Relaxed structures from a DFT study of the aqueous equilibrium [Co(C4H4O6)(H2O)3] ⇌ [Co(C4H3O6)(H2O)3]⁻ + H⁺; ligand, in any protonation state: L-tartrate

They can include metastable forms and fragments. Learned potentials proposed many of the starting structures.

A dissolved species (4 C, 1 Co, 14 H and 11 O atoms, quartet), relaxed in B3LYP-D4 in a continuum of water:
30
pbc="F F F"
Co -0.468 -1.427 0.569
O -0.646 0.607 0.142
C -0.827 1.107 -1.008
O -1.439 0.558 -1.956
C -0.24 2.506 -1.243
O -0.207 2.8 -2.626
C 1.161 2.699 -0.606
O 1.051 3.305 0.668
C 1.951 1.38 -0.496
O 2.035 0.67 -1.533
O 2.436 1.1 0.634
H -0.909 3.216 -0.721
H 1.72 3.363 -1.289
O -1.84 -1.196 2.188
O 0.942 -1.709 -1.013
O 1.204 -1.024 1.817
O -0.299 -3.499 1.052
O -2.019 -1.811 -0.838
H -0.767 2.129 -3.059
H 1.564 2.727 1.268
H -2.693 -0.793 1.956
H -2.058 -1.999 2.688
H 1.433 -0.873 -1.245
H 1.627 -2.356 -0.785
H 0.984 -0.788 2.731
H 1.717 -0.259 1.449
H -1.029 -3.87 1.574
H 0.509 -3.734 1.536
H -1.979 -0.978 -1.385
H -2.914 -1.852 -0.468

A dissolved species (4 C, 1 Co, 12 H and 10 O atoms, quartet), relaxed in B3LYP-D4 in a continuum of water:
27
pbc="F F F"
Co 0.501 -0.551 -1.069
O -1.113 -1.054 0.203
C -0.886 -0.967 1.459
O -0.094 -1.691 2.097
C -1.562 0.215 2.163
O -2.806 0.527 1.575
C -0.586 1.451 2.118
O 0.539 1.243 2.945
C -0.18 1.702 0.661
O 0.854 1.061 0.264
O -0.91 2.404 -0.068
H -1.726 -0.019 3.225
H -1.148 2.311 2.508
O 1.747 -1.838 0.101
O -0.81 0.712 -2.185
O 0.087 -2.117 -2.43
O 2.223 -0.093 -2.245
H 2.789 0.593 -1.855
H -0.925 1.512 -1.612
H 2.6 -1.45 0.354
H 0.803 -2.344 -3.046
H -2.741 0.318 0.626
H -0.441 1.031 -3.023
H 2.036 0.212 -3.148
H 1.209 0.775 2.418
H -0.701 -1.986 -2.982
H 1.241 -1.955 0.944

A dissolved species (4 C, 1 Co, 14 H and 11 O atoms, quartet), relaxed in B3LYP-D4 in a continuum of water:
30
pbc="F F F"
Co 1.269 -0.837 0.422
O -0.665 -0.152 0.735
C -1.673 -0.451 0.025
O -1.858 -1.546 -0.556
C -2.752 0.629 -0.122
O -3.628 0.307 -1.186
C -2.176 2.058 -0.301
O -2.114 2.73 0.943
C -0.788 2.06 -0.971
O 0.119 2.716 -0.389
O -0.656 1.396 -2.032
H -3.309 0.645 0.834
H -2.871 2.586 -0.977
O 1.964 1.141 0.837
O 3.299 -1.454 0.18
O 0.454 -2.764 -0.028
O 1.269 -0.427 -1.672
O 1.352 -1.286 2.515
H -3.445 -0.623 -1.416
H -1.196 3.063 1.004
H 1.349 1.781 0.392
H 2.838 1.319 0.456
H 3.789 -1.631 1
H 3.436 -2.238 -0.376
H -0.473 -2.504 -0.288
H 0.846 -3.169 -0.818
H 2.123 -0.08 -1.973
H 0.601 0.279 -1.897
H 0.694 -1.937 2.81
H 2.204 -1.61 2.849

A dissolved species (4 C, 1 Co, 14 H and 11 O atoms, quartet), relaxed in B3LYP-D4 in a continuum of water:
30
pbc="F F F"
Co 1.251 -0.999 0.334
O -0.652 -0.208 0.648
C -1.677 -0.424 -0.065
O -1.918 -1.479 -0.698
C -2.701 0.716 -0.147
O -3.612 0.485 -1.205
C -2.049 2.118 -0.281
O -1.934 2.737 0.987
C -0.674 2.071 -0.971
O 0.278 2.651 -0.381
O -0.594 1.441 -2.059
H -3.239 0.723 0.819
H -2.724 2.709 -0.926
O 2.118 0.92 0.641
O 3.183 -1.836 0.022
O 0.281 -2.873 -0.033
O 1.207 -0.505 -1.744
O 1.421 -1.554 2.393
H -3.48 -0.442 -1.478
H -1 3.021 1.044
H 2.296 1.154 1.565
H 1.503 1.617 0.295
H 3.882 -1.189 -0.166
H 3.525 -2.38 0.751
H -0.598 -2.56 -0.379
H 0.683 -3.394 -0.746
H 2.071 -0.202 -2.064
H 0.575 0.238 -1.949
H 2.003 -0.99 2.929
H 0.572 -1.567 2.864

A dissolved species (4 C, 1 Co, 12 H and 10 O atoms, quartet), relaxed in B3LYP-D4 in a continuum of water:
27
pbc="F F F"
Co 0.369 -1.144 -0.747
O -1.505 -1.142 0.071
C -2.004 -0.044 0.492
O -3.085 0.061 1.093
C -1.204 1.248 0.221
O -0.036 0.963 -0.563
C -0.803 1.947 1.521
O 0.024 1.109 2.324
C -0.066 3.285 1.255
O 1.04 3.415 1.846
O -0.627 4.121 0.509
H -1.864 1.925 -0.338
H -1.731 2.187 2.067
O 0.642 -3.256 -0.766
O 2.201 -0.86 -1.764
O -0.526 -1.268 -2.689
O 1.365 -0.91 1.109
H -0.079 1.436 -1.408
H 0.774 1.7 2.563
H 1.292 -3.599 -0.13
H -0.166 -3.77 -0.608
H 2.939 -0.554 -1.211
H 2.545 -1.618 -2.263
H -1.496 -1.272 -2.659
H -0.281 -2.04 -3.224
H 1.386 -1.707 1.661
H 0.894 -0.215 1.64

A dissolved species (4 C, 1 Co, 10 H and 9 O atoms, quartet), relaxed in B3LYP-D4 in a continuum of water:
24
pbc="F F F"
Co 1.074 0.092 0.318
O -0.267 -0.616 1.733
C -1.377 -1.058 1.275
O -2.347 -1.413 1.962
C -1.499 -1.093 -0.259
O -0.178 -1.273 -0.777
C -2.126 0.204 -0.827
O -3.517 0.196 -0.606
C -1.502 1.514 -0.295
O -0.231 1.596 -0.23
O -2.291 2.429 0.002
H -2.139 -1.936 -0.557
H -1.913 0.194 -1.915
O 2.138 1.366 1.649
O 2.437 0.803 -1.196
O 2.443 -1.494 0.604
H -0.184 -1.242 -1.748
H -3.739 1.101 -0.311
H 1.934 1.243 2.59
H 3.107 1.34 1.588
H 2.128 1.623 -1.616
H 2.584 0.184 -1.929
H 3.333 -1.392 0.228
H 2.134 -2.369 0.319

A dissolved species (4 C, 1 Co, 12 H and 10 O atoms, quartet), relaxed in B3LYP-D4 in a continuum of water:
27
pbc="F F F"
Co 0.383 -1.18 -0.717
O -1.509 -1.151 0.054
C -1.998 -0.049 0.474
O -3.092 0.069 1.05
C -1.169 1.232 0.238
O 0.013 0.933 -0.52
C -0.788 1.908 1.556
O 0.011 1.049 2.365
C -0.029 3.24 1.325
O 1.069 3.344 1.937
O -0.564 4.095 0.583
H -1.803 1.927 -0.329
H -1.725 2.152 2.085
O 0.624 -3.294 -0.769
O 2.268 -0.97 -1.661
O -0.475 -1.266 -2.683
O 1.341 -0.982 1.158
H 0.005 1.421 -1.357
H 0.767 1.625 2.621
H 1.319 -3.65 -0.191
H -0.176 -3.799 -0.55
H 2.301 -1.175 -2.609
H 2.694 -0.103 -1.566
H -1.446 -1.257 -2.669
H -0.234 -2.043 -3.213
H 1.342 -1.786 1.701
H 0.87 -0.287 1.688

A dissolved species (4 C, 1 Co, 10 H and 9 O atoms, quartet), relaxed in B3LYP-D4 in a continuum of water:
24
pbc="F F F"
Co -0.089 -0.994 -0.454
O 1.264 -0.716 1.083
C 1.154 0.396 1.708
O 1.973 0.843 2.525
C -0.096 1.234 1.369
O -1.133 0.392 0.851
C 0.176 2.311 0.297
O 0.881 3.387 0.872
C 0.903 1.808 -0.971
O 0.558 0.685 -1.464
O 1.761 2.567 -1.459
H -0.448 1.746 2.275
H -0.822 2.643 -0.048
O 1.13 -2.233 -1.666
O -1.782 -1.225 -1.695
O -0.704 -2.823 0.539
H -1.559 -0.084 1.583
H 1.54 3.655 0.201
H 0.893 -3.174 -1.675
H 1.196 -1.97 -2.599
H -2.227 -2.088 -1.71
H -2.486 -0.564 -1.598
H -1.666 -2.952 0.57
H -0.417 -2.845 1.466

A dissolved species (4 C, 1 Co, 14 H and 11 O atoms, quartet), relaxed in B3LYP-D4 in a continuum of water:
30
pbc="F F F"
Co -0.568 -0.723 1.365
O 1.302 2.302 -0.209
C 1.71 1.394 -0.983
O 2.535 0.489 -0.685
C 1.094 1.367 -2.396
O 0.156 2.408 -2.552
C 0.451 -0.021 -2.696
O 1.463 -0.999 -2.823
C -0.569 -0.381 -1.601
O -0.102 -1.024 -0.608
O -1.755 0.008 -1.708
H 1.915 1.482 -3.126
H -0.07 0.054 -3.66
O -0.718 1.411 1.343
O -0.944 -0.57 3.456
O -2.625 -0.749 0.738
O 1.55 -0.567 1.686
O -0.521 -2.845 1.651
H -1.528 1.712 0.902
H -1.173 -1.397 3.912
H 0.259 -3.173 2.129
H -3.189 -0.089 1.173
H 1.996 -0.195 0.882
H 2.054 -0.893 -2.05
H 0.139 2.872 -1.691
H -2.519 -0.442 -0.204
H 1.793 0.028 2.412
H -0.532 -3.335 0.813
H 0.023 1.808 0.82
H -1.63 0.068 3.712

A dissolved species (4 C, 1 Co, 10 H and 9 O atoms, quartet), relaxed in B3LYP-D4 in a continuum of water:
24
pbc="F F F"
Co 0.762 0.113 0.817
O 1.031 -0.678 -1.072
C 0.258 -0.522 -2.074
O 0.636 -0.396 -3.253
C -1.268 -0.538 -1.832
O -1.956 -0.126 -2.99
C -1.742 0.299 -0.617
O -1.333 -0.326 0.604
C -1.142 1.716 -0.616
O -1.724 2.614 -1.244
O -0.039 1.851 0.018
H -1.521 -1.591 -1.593
H -2.838 0.364 -0.658
O 1.553 -1.718 1.636
O 0.368 0.675 2.818
O 2.76 0.835 0.912
H -1.278 -0.077 -3.692
H -1.627 -1.252 0.629
H 1.85 -2.335 0.948
H 0.924 -2.225 2.175
H -0.571 0.735 3.059
H 0.789 0.154 3.521
H 2.855 1.793 0.783
H 3.253 0.634 1.724

A dissolved species (4 C, 1 Co, 12 H and 10 O atoms, quartet), relaxed in B3LYP-D4 in a continuum of water:
27
pbc="F F F"
Co -0.27 -1.323 -0.566
O -0.378 1.942 -1.647
C -0.638 1.573 -0.482
O -1.247 0.497 -0.168
C -0.118 2.426 0.68
O 0.04 3.779 0.306
C 1.236 1.859 1.227
O 1.557 2.476 2.457
C 1.177 0.333 1.354
O 1.376 -0.334 0.285
O 0.875 -0.155 2.464
H -0.846 2.386 1.503
H 2.019 2.124 0.502
O -2.02 -2.308 -1.274
O -0.756 -2.077 1.39
O 0.77 -3.105 -1.067
O 0.301 -0.569 -2.486
H 0.329 3.788 -0.624
H 1.133 1.952 3.16
H -2.837 -1.794 -1.158
H -2.005 -2.556 -2.213
H -1.684 -1.957 1.645
H -0.231 -1.51 2.006
H 1.735 -3.01 -1.128
H 0.622 -3.852 -0.464
H 0.036 0.383 -2.47
H -0.175 -0.968 -3.231

A dissolved species (4 C, 1 Co, 14 H and 11 O atoms, quartet), relaxed in B3LYP-D4 in a continuum of water:
30
pbc="F F F"
Co -0.594 1.082 0.971
O 2.644 0.218 -0.891
C 2.085 -0.914 -0.872
O 1.951 -1.654 0.137
C 1.498 -1.414 -2.206
O 1.619 -0.409 -3.195
C 0.024 -1.88 -2.081
O -0.039 -3.283 -1.905
C -0.759 -1.168 -0.97
O -0.548 0.077 -0.834
O -1.553 -1.851 -0.284
H 2.075 -2.306 -2.506
H -0.463 -1.596 -3.032
O 1.201 2.092 0.42
O -2.384 0.001 1.458
O -0.631 2.192 2.795
O -1.69 2.661 0.015
O 0.525 -0.401 2.032
H 2.103 0.319 -2.755
H -0.755 -3.443 -1.262
H 1.698 2.407 1.192
H 1.807 1.451 -0.038
H -2.251 -0.809 0.894
H -2.418 -0.314 2.375
H -1.104 3.04 2.766
H -0.985 1.723 3.569
H -2.655 2.586 0.09
H -1.479 3.563 0.308
H 1.128 -0.886 1.404
H -0.052 -1.086 2.405

A dissolved species with 12 outer waters (4 C, 1 Co, 38 H and 23 O atoms, quartet), relaxed in B3LYP-D4 in a continuum of water:
66
pbc="F F F"
Co 0.534 -0.397 0.724
O -1.355 0.017 1.546
C -2.479 -0.286 1.033
O -2.703 -1.288 0.319
C -3.64 0.669 1.343
O -4.778 0.33 0.577
C -3.286 2.171 1.152
O -2.986 2.789 2.392
C -2.139 2.406 0.157
O -1.188 3.14 0.547
O -2.211 1.851 -0.97
H -3.86 0.546 2.42
H -4.187 2.634 0.714
O 1.105 1.625 1.265
O 2.403 -0.977 -0.217
O -0.204 -2.335 0.19
O 0.06 0.44 -1.173
O 1.263 -1.059 2.588
H -4.581 -0.523 0.149
H -2.175 3.31 2.226
H 1.224 1.699 2.243
H 0.365 2.227 1.031
H 2.931 -0.145 -0.331
H 2.913 -1.56 0.392
H -1.177 -2.172 0.115
H 0.135 -2.574 -0.706
H 0.752 1.031 -1.577
H -0.758 1.001 -1.149
H 2.088 -1.59 2.502
H 1.436 -0.324 3.217
O 0.627 1.161 -4.848
H 1.252 0.799 -5.495
H 0.171 0.374 -4.462
O 1.249 1.332 3.957
H 1.715 1.782 4.677
H 0.281 1.343 4.179
O -3.171 -0.428 -2.423
H -3.13 -1.01 -1.642
H -2.95 0.44 -2.03
O 0.277 4.243 -1.504
H -0.23 3.842 -0.754
H 0.833 4.925 -1.098
O 1.352 -4.51 1.193
H 0.683 -3.818 1.008
H 1.549 -4.881 0.301
O -1.422 1.018 4.097
H -1.368 0.572 3.219
H -2.001 1.774 3.885
O -0.548 -0.915 -3.439
H -0.283 -0.456 -2.603
H -1.525 -0.916 -3.349
O 1.697 2.129 -2.49
H 1.206 2.95 -2.234
H 1.384 1.869 -3.39
O 1.797 -5.301 -1.437
H 2.719 -5.49 -1.666
H 1.621 -4.402 -1.799
O 1.214 -2.703 -2.133
H 0.635 -2.222 -2.762
H 1.764 -2.023 -1.688
O 3.399 1.543 -0.393
H 2.958 1.771 -1.242
H 2.709 1.753 0.271
O 3.266 -2.693 1.73
H 2.667 -3.472 1.566
H 4.099 -3.041 2.08

A dissolved species with 12 outer waters (4 C, 1 Co, 34 H and 21 O atoms, quartet), relaxed in B3LYP-D4 in a continuum of water:
60
pbc="F F F"
Co -0.383 -0.825 -1.341
O 1.309 -0.207 -0.196
C 1.14 0.86 0.479
O 1.972 1.337 1.28
C -0.203 1.581 0.257
O -1.215 0.626 -0.015
C -0.161 2.576 -0.918
O 0.666 3.671 -0.578
C 0.27 1.981 -2.273
O -0.147 0.832 -2.599
O 0.983 2.714 -2.997
H -0.457 2.149 1.161
H -1.205 2.912 -1.062
O 0.523 -2.006 -2.805
O -2.373 -1.364 -1.791
O -0.317 -2.673 -0.167
H -1.581 0.277 0.857
H 1.095 3.962 -1.405
H 0.125 -2.905 -2.847
H 0.547 -1.643 -3.731
H -2.47 -2.319 -1.936
H -3.019 -1.138 -1.066
H -0.704 -2.653 0.743
H 0.639 -2.852 -0.014
O 2.374 -2.607 0.419
H 2.252 -1.655 0.191
H 3.135 -2.92 -0.091
O 0.912 3.026 3.257
H 0.597 3.821 2.767
H 1.334 2.471 2.563
O -4.088 -0.721 0.195
H -4.686 -1.445 0.433
H -3.571 -0.534 1.009
O -2.229 -0.203 2.228
H -1.783 -1.06 2.439
H -1.923 0.457 2.902
O -1 -2.597 2.474
H -0.053 -2.613 2.792
H -1.444 -3.347 2.897
O 1.605 -2.612 3.096
H 1.918 -1.711 3.355
H 1.968 -2.728 2.19
O -1.312 1.624 4.03
H -0.516 2.144 3.739
H -1.981 2.291 4.247
O 0.609 -1 -5.304
H 1.028 -0.101 -5.324
H 1.144 -1.542 -5.903
O 1.757 1.483 -5.307
H 1.444 2.033 -6.041
H 1.458 1.954 -4.486
O -0.002 5.131 1.672
H 0.241 4.711 0.815
H 0.532 5.939 1.717
O 2.513 -0.064 3.64
H 2.409 0.404 2.782
H 3.467 -0.066 3.807
O -0.73 -4.428 -2.264
H -0.763 -3.948 -1.405
H -1.65 -4.478 -2.563

A dissolved species (4 C, 1 Co, 11 H and 10 O atoms, charge -1, quartet), relaxed in B3LYP-D4 in a continuum of water:
26
pbc="F F F"
Co 0.986 -0.041 -0.224
O -1.757 -1.127 -2.222
C -2.479 -0.507 -1.38
O -3.721 -0.664 -1.269
C -1.819 0.522 -0.414
O -0.573 0.983 -0.811
C -1.761 -0.092 1.012
O -0.606 -0.945 1.051
C -1.727 0.987 2.114
O -2.74 1.715 2.215
O -0.701 1.044 2.858
H -2.553 1.347 -0.358
H -2.666 -0.693 1.196
O 1.568 1.058 1.516
O 2.713 -1.271 0.385
O 2.372 1.055 -1.486
O 0.674 -1.664 -1.557
H -0.31 -1.011 1.974
H 0.753 1.111 2.094
H 1.826 1.972 1.323
H 3.508 -0.762 0.611
H 3 -1.905 -0.291
H 1.939 1.47 -2.25
H 3.086 0.516 -1.863
H 1.251 -1.637 -2.335
H -0.264 -1.463 -1.889

A dissolved species (4 C, 1 Co, 13 H and 11 O atoms, charge -1, quartet), relaxed in B3LYP-D4 in a continuum of water:
29
pbc="F F F"
Co 0.042 1.049 1.843
O 0.043 -3.573 -2.731
C 0.13 -2.43 -3.257
O -0.091 -2.133 -4.455
C 0.553 -1.286 -2.305
O 0.851 -1.822 -1.022
C -0.553 -0.216 -2.209
O -1.793 -0.789 -1.835
C -0.12 0.849 -1.194
O -0.763 0.852 -0.098
O 0.848 1.591 -1.472
H 1.455 -0.808 -2.722
H -0.652 0.258 -3.198
O 1.454 2.48 0.971
O -1.521 2.581 2.117
O -1.513 -0.444 2.355
O 1.475 -0.539 1.328
O 0.634 1.221 3.69
H 0.607 -2.77 -1.085
H -1.926 -0.547 -0.899
H 1.36 2.274 0
H 2.37 2.26 1.197
H -1.987 2.498 2.964
H -2.214 2.505 1.442
H -1.925 -0.747 1.529
H -1.146 -1.247 2.758
H 1.251 -1.029 0.499
H 1.53 -1.215 2.02
H 1.598 1.176 3.77

A dissolved species (4 C, 1 Co, 9 H and 9 O atoms, charge -1, quartet), relaxed in B3LYP-D4 in a continuum of water:
23
pbc="F F F"
Co 0.14 -1.821 -0.481
O -1.421 -0.605 -0.822
C -1.286 0.66 -0.9
O -2.24 1.465 -0.941
C 0.142 1.234 -0.978
O 1.126 0.227 -0.769
C 0.345 2.422 0.007
O -0.553 3.469 -0.27
C 0.302 1.919 1.471
O -0.524 2.384 2.274
O 1.168 1.011 1.732
H 0.258 1.631 -2
H 1.365 2.802 -0.161
O 1.403 -2.66 -1.631
O -1.098 -3.55 -0.258
O 0.572 -1.591 1.546
H 0.723 -0.644 1.807
H 2.152 -2.093 -1.866
H -1.891 -3.422 0.287
H -1.42 3.051 -0.463
H -0.657 -4.331 0.116
H -0.091 -1.949 2.157
H 1.484 0.391 0.142

A dissolved species (4 C, 1 Co, 9 H and 9 O atoms, charge -1, quartet), relaxed in B3LYP-D4 in a continuum of water:
23
pbc="F F F"
Co -0.944 0.294 -0.06
O -0.836 0.232 2.062
C 0.404 0.352 2.367
O 0.877 0.178 3.507
C 1.334 0.707 1.174
O 0.633 1.434 0.216
C 1.808 -0.629 0.545
O 0.62 -1.359 0.195
C 2.643 -0.353 -0.723
O 3.769 0.17 -0.567
O 2.116 -0.681 -1.829
H 2.219 1.241 1.566
H 2.411 -1.214 1.258
O -0.524 0.215 -2.209
O -2.443 -1.185 -0.27
O -2.404 1.839 -0.392
H 0.777 -1.712 -0.702
H -1.03 -0.446 -2.706
H 0.412 -0.102 -2.224
H -3.325 -0.889 -0.548
H -2.588 -1.757 0.501
H -3.208 1.77 0.148
H -2.72 1.894 -1.309

A dissolved species (4 C, 1 Co, 11 H and 10 O atoms, charge -1, quartet), relaxed in B3LYP-D4 in a continuum of water:
26
pbc="F F F"
Co 0.273 -0.375 -0.889
O -1.298 -1.118 3.655
C -1.007 -1.281 2.445
O -0.498 -2.346 1.973
C -1.304 -0.086 1.49
O -1.39 -0.414 0.146
C -0.239 1.021 1.73
O 0.929 0.655 0.98
C -0.746 2.426 1.342
O -1.72 2.873 1.988
O -0.122 3.043 0.424
H -2.258 0.328 1.865
H 0.014 1.069 2.801
O 2.169 -0.324 -1.995
O 1.1 -2.133 -0.036
O -0.01 1.555 -1.769
O -0.557 -1.418 -2.604
H 1.387 1.478 0.735
H 2.7 -1.125 -1.854
H 2.087 -0.243 -2.959
H 1.016 -2.906 -0.616
H 0.464 -2.287 0.74
H 0.006 2.214 -1.02
H 0.672 1.837 -2.399
H -0.158 -1.179 -3.456
H -1.509 -1.262 -2.719

A dissolved species (4 C, 1 Co, 9 H and 9 O atoms, charge -1, quartet), relaxed in B3LYP-D4 in a continuum of water:
23
pbc="F F F"
Co -0.126 1.8 0.524
O -1.273 0.298 1.221
C -0.889 -0.916 1.178
O -1.63 -1.894 1.412
C 0.591 -1.195 0.85
O 1.267 -0.013 0.436
C 0.757 -2.329 -0.202
O 0.182 -3.53 0.251
C 0.244 -1.862 -1.587
O -0.643 -2.497 -2.179
O 0.813 -0.796 -2.018
H 1.049 -1.55 1.788
H 1.84 -2.498 -0.317
O 1.271 2.904 1.198
O -0.447 1.522 -1.517
O -1.649 3.268 0.821
H 1.382 -0.104 -0.546
H -0.672 -3.288 0.674
H 2.154 2.526 1.085
H -0.23 2.25 -2.12
H -0.028 0.702 -1.886
H -2.52 3.048 0.452
H -1.445 4.155 0.482

A dissolved species (4 C, 1 Co, 13 H and 11 O atoms, charge -1, quartet), relaxed in B3LYP-D4 in a continuum of water:
29
pbc="F F F"
Co -0.876 1.249 0.81
O 0.38 -0.196 -2.644
C 0.235 -1.284 -2.027
O -0.866 -1.811 -1.707
C 1.506 -2.019 -1.555
O 1.17 -3.205 -0.872
C 2.384 -1.082 -0.672
O 2.977 -0.083 -1.477
C 1.542 -0.484 0.471
O 1.013 0.646 0.23
O 1.38 -1.146 1.523
H 2.117 -2.254 -2.444
H 3.191 -1.691 -0.243
O -1.268 1.657 -1.315
O -1.915 -0.564 0.429
O -2.902 2.154 1.477
O -0.41 0.463 2.782
O -0.564 3.222 1.102
H 0.192 -3.22 -0.846
H 2.257 0.319 -2.002
H -0.982 2.551 -1.559
H -0.721 1.048 -1.87
H -1.9 -1.186 1.172
H -1.584 -1.068 -0.357
H -2.248 2.904 1.514
H -3.12 1.949 2.399
H -1.134 -0.005 3.228
H 0.248 -0.235 2.514
H -0.103 3.371 1.94

A dissolved species (4 C, 1 Co, 9 H and 9 O atoms, charge -1, quartet), relaxed in B3LYP-D4 in a continuum of water:
23
pbc="F F F"
Co -0.019 0.34 0.931
O -0.686 2.135 0.006
C -1.194 1.797 -1.121
O -1.522 2.594 -2.022
C -1.353 0.265 -1.328
O -1.533 -0.371 -0.103
C -0.042 -0.253 -1.975
O 1.027 0.141 -1.098
C -0.082 -1.79 -2.098
O -0.883 -2.278 -2.926
O 0.705 -2.44 -1.345
H -2.183 0.09 -2.037
H 0.111 0.188 -2.973
O 0.671 -1.692 1.357
O 1.75 1.149 1.76
O -0.977 0.42 2.858
H 1.8 1.222 2.727
H 1.564 -1.757 1.729
H -0.7 -0.295 3.454
H 2.032 2.012 1.415
H -0.832 1.238 3.36
H 0.732 -2.08 0.45
H 1.614 -0.635 -1.022

A dissolved species (4 C, 1 Co, 9 H and 9 O atoms, charge -1, quartet), relaxed in B3LYP-D4 in a continuum of water:
23
pbc="F F F"
Co -0.943 0.291 -0.069
O -0.83 0.233 2.053
C 0.408 0.36 2.357
O 0.883 0.196 3.499
C 1.337 0.71 1.162
O 0.633 1.433 0.201
C 1.81 -0.627 0.535
O 0.622 -1.359 0.189
C 2.642 -0.355 -0.735
O 3.768 0.169 -0.583
O 2.112 -0.686 -1.838
H 2.222 1.246 1.549
H 2.414 -1.211 1.249
O -0.525 0.219 -2.22
O -2.43 -1.201 -0.295
O -2.403 1.835 -0.405
H 0.777 -1.711 -0.709
H -1.032 -0.441 -2.718
H 0.41 -0.102 -2.233
H -3.31 -0.914 -0.587
H -2.581 -1.776 0.472
H -3.031 1.973 0.322
H -2.952 1.719 -1.197

A dissolved species with 12 outer waters (4 C, 1 Co, 33 H and 21 O atoms, charge -1, quartet), relaxed in B3LYP-D4 in a continuum of water:
59
pbc="F F F"
Co -0.801 0.155 -0.809
O -0.731 0.719 1.227
C 0.494 0.774 1.576
O 0.885 0.775 2.765
C 1.505 0.782 0.399
O 0.879 1.269 -0.749
C 1.942 -0.677 0.138
O 0.742 -1.434 -0.09
C 2.83 -0.739 -1.117
O 3.953 -0.193 -1.053
O 2.339 -1.34 -2.121
H 2.39 1.371 0.695
H 2.489 -1.092 0.999
O -0.382 -0.63 -2.772
O -2.456 -1.089 -0.408
O -2.036 1.7 -1.529
H 0.918 -1.98 -0.881
H -0.904 -1.401 -3.045
H 0.551 -0.935 -2.736
H -3.278 -0.548 -0.474
H -2.431 -1.388 0.536
H -2.997 1.537 -1.476
H -1.794 2.014 -2.439
O 1.676 -1.797 3.76
H 1.124 -2.336 3.139
H 1.532 -0.88 3.45
O 5.433 0.112 -3.364
H 4.711 0.077 -4.019
H 4.948 -0.024 -2.514
O -4.401 0.827 -0.381
H -4.106 1.147 0.511
H -5.367 0.772 -0.352
O 2.799 -0.084 -4.492
H 2.659 -0.649 -3.691
H 2.337 -0.535 -5.214
O -1.009 2.582 -3.863
H -1.229 2.026 -4.625
H -0.049 2.396 -3.675
O 0.126 3.816 -0.43
H -0.826 3.792 -0.606
H 0.408 2.865 -0.542
O -2.378 -1.89 2.236
H -2.098 -1.241 2.938
H -3.171 -2.327 2.58
O 0.077 -3.166 1.97
H -0.838 -2.847 2.14
H 0.35 -2.625 1.198
O -1.443 -0.186 4.142
H -1.042 -0.752 4.84
H -0.668 0.224 3.697
O 1.584 2.112 -3.178
H 1.978 1.378 -3.696
H 1.44 1.743 -2.264
O 0.005 -1.786 5.93
H -0.343 -2.682 6.051
H 0.673 -1.866 5.2
O -3.205 1.639 1.936
H -3.5 1.214 2.755
H -2.289 1.3 1.795

A dissolved species with 12 outer waters (4 C, 1 Co, 33 H and 21 O atoms, charge -1, quartet), relaxed in B3LYP-D4 in a continuum of water:
59
pbc="F F F"
Co -0.895 0.469 -0.073
O -0.523 0.251 2.049
C 0.744 0.214 2.197
O 1.336 -0.149 3.238
C 1.559 0.625 0.944
O 0.804 1.49 0.161
C 1.835 -0.676 0.135
O 0.55 -1.251 -0.094
C 2.568 -0.293 -1.161
O 3.781 0.02 -1.037
O 1.928 -0.283 -2.252
H 2.522 1.053 1.268
H 2.471 -1.37 0.708
O -0.726 0.539 -2.232
O -2.534 -0.887 -0.153
O -2.207 2.117 0.09
H 0.534 -1.842 -0.892
H -1.269 -0.177 -2.628
H 0.209 0.239 -2.332
H -3.332 -0.464 0.255
H -2.283 -1.669 0.412
H -3.145 1.877 0.205
H -2.115 2.758 -0.662
O 5.198 -0.169 1.303
H 6.113 -0.279 1.006
H 4.67 -0.111 0.469
O -2.217 -1.739 -2.725
H -2.556 -1.536 -1.821
H -2.984 -1.965 -3.271
O -2.908 0.119 3.37
H -2.912 -0.829 3.616
H -2.009 0.23 2.978
O -1.518 3.847 -1.874
H -1.801 3.555 -2.753
H -0.537 3.676 -1.85
O -0.009 -1.467 5.164
H 0.459 -0.936 4.462
H -0.315 -0.814 5.811
O -4.37 0.597 1.14
H -3.943 0.43 2.024
H -5.312 0.402 1.248
O -2.129 -2.542 3.876
H -2.468 -3.309 4.361
H -1.355 -2.205 4.403
O -1.42 -2.888 1.232
H -1.614 -2.789 2.195
H -0.567 -2.438 1.079
O 2.291 1.92 -3.821
H 1.798 1.824 -4.65
H 2.17 1.062 -3.342
O 5.018 1.408 -3.086
H 4.224 1.73 -3.555
H 4.625 0.873 -2.356
O 0.381 -2.703 -2.37
H 0.927 -1.988 -2.747
H -0.543 -2.46 -2.601
O 1.153 3.354 -1.649
H 1.518 2.928 -2.453
H 1.128 2.624 -0.961

A dissolved species with 12 outer waters (4 C, 1 Co, 37 H and 23 O atoms, charge -1, quartet), relaxed in B3LYP-D4 in a continuum of water:
65
pbc="F F F"
Co -1.025 0.32 0.578
O 1.374 -1.974 -3.245
C 0.696 -2.587 -2.378
O -0.562 -2.63 -2.306
C 1.499 -3.348 -1.31
O 0.663 -4.106 -0.465
C 2.376 -2.373 -0.472
O 3.229 -1.615 -1.313
C 1.481 -1.483 0.411
O 0.864 -0.535 -0.156
O 1.387 -1.778 1.631
H 2.194 -4.016 -1.846
H 3.011 -2.977 0.191
O -1.29 1.164 -1.401
O -1.958 -1.476 -0.161
O -2.984 1.011 1.144
O -0.885 -0.683 2.525
O -0.094 1.92 1.359
H -0.255 -3.886 -0.71
H 2.761 -1.468 -2.167
H -1.613 0.527 -2.089
H -0.395 1.433 -1.715
H -2.078 -2.155 0.543
H -1.447 -1.914 -0.874
H -3.17 1.828 0.626
H -3.046 1.272 2.099
H -1.492 -1.45 2.551
H 0.008 -1.091 2.375
H 0.862 1.947 1.169
O 1.538 3.947 -1.159
H 1.402 3.069 -1.58
H 0.706 4.126 -0.665
O -0.455 2.404 3.87
H 0.059 1.758 4.377
H -0.268 2.187 2.888
O -1.965 -0.556 -3.386
H -2.893 -0.8 -3.524
H -1.504 -1.381 -3.09
O 1.358 1.359 -2.153
H 1.14 0.999 -3.046
H 1.386 0.588 -1.545
O -0.772 4.232 0.431
H -0.7 4.881 1.146
H -0.528 3.328 0.845
O -2.137 -3.139 2.016
H -1.31 -3.615 2.283
H -2.88 -3.671 2.334
O 2.748 2.478 0.953
H 2.443 3.055 0.219
H 3.317 1.797 0.526
O 4.437 0.563 -0.149
H 3.994 -0.195 -0.599
H 4.998 0.963 -0.829
O -3.051 1.668 3.785
H -2.109 1.97 3.898
H -3.594 2.444 3.986
O -3.074 3.154 -0.641
H -2.383 3.712 -0.215
H -2.526 2.497 -1.124
O 0.525 0.229 -4.543
H -0.438 0.204 -4.388
H 0.818 -0.642 -4.171
O 0.328 -4.113 2.697
H 0.818 -3.355 2.303
H 0.46 -4.024 3.653
